Relaxed surfaces of ZnTa4S8 (P63/mmc)

Miller indices refer to the conventional cell with roughly a = 6.6 Å, c = 12.2 Å. A slab's termination, or an adsorbate's site, needn't be the most stable one. Unless it was free, the lattice is the bulk crystal's, which may come from another functional.

A (0001) slab (16 S, 8 Ta and 2 Zn atoms), relaxed in RPBE with the first 14 atoms held:
26
Lattice="6.7628 0 0 -3.3814 5.8568 0 0 0 26.1418" pbc="T T F"
Zn 0 0 6.456
S 3.381 1.952 7.814
S 0 1.983 7.852
S -1.664 4.865 7.852
S 1.664 4.865 7.852
Ta 0 0 9.417
Ta 3.381 0.069 9.417
Ta 1.75 2.894 9.417
Ta 5.012 2.894 9.417
S 0 1.975 10.966
S 3.381 1.952 11.009
S -1.671 4.869 10.966
S 1.671 4.869 10.966
Zn 0 0 12.633
S 1.69 0.975 14.341
S 5.073 0.975 14.341
S 0 3.905 14.306
S 3.381 3.906 14.341
Ta 0 0 15.95
Ta -1.64 2.957 15.896
Ta 1.64 2.957 15.896
Ta 0 5.799 15.896
S 1.707 0.985 17.438
S 5.056 0.985 17.438
S 3.381 3.886 17.438
S 0 3.905 17.492

A (0001) slab with H added as an adsorbate (1 H, 16 S, 8 Ta and 2 Zn atoms), relaxed in RPBE with the first 17 atoms held:
27
Lattice="6.7628 0 0 -3.3814 5.8568 0 0 0 26.1418" pbc="T T F"
S 1.704 0.984 6.248
S 5.059 0.984 6.248
S 0 3.905 6.182
S 3.381 3.889 6.248
Ta 0 0 7.748
Ta -1.635 2.961 7.783
Ta 1.635 2.961 7.783
Ta 0 5.793 7.783
S 1.71 0.987 9.342
S 5.053 0.987 9.342
S 3.381 3.882 9.342
S 0 3.905 9.385
Zn 0 0 11.009
S 3.381 1.952 12.633
S 0 1.975 12.675
S -1.671 4.869 12.675
S 1.671 4.869 12.675
Ta 3.381 0.068 14.224
Ta 1.749 2.894 14.224
Ta 5.014 2.895 14.224
Ta -3.381 5.856 14.237
S 0 1.985 15.781
S 3.381 1.953 15.827
S -1.661 4.864 15.781
S 1.661 4.864 15.781
Zn 3.381 5.856 17.293
H -3.381 5.855 18.823
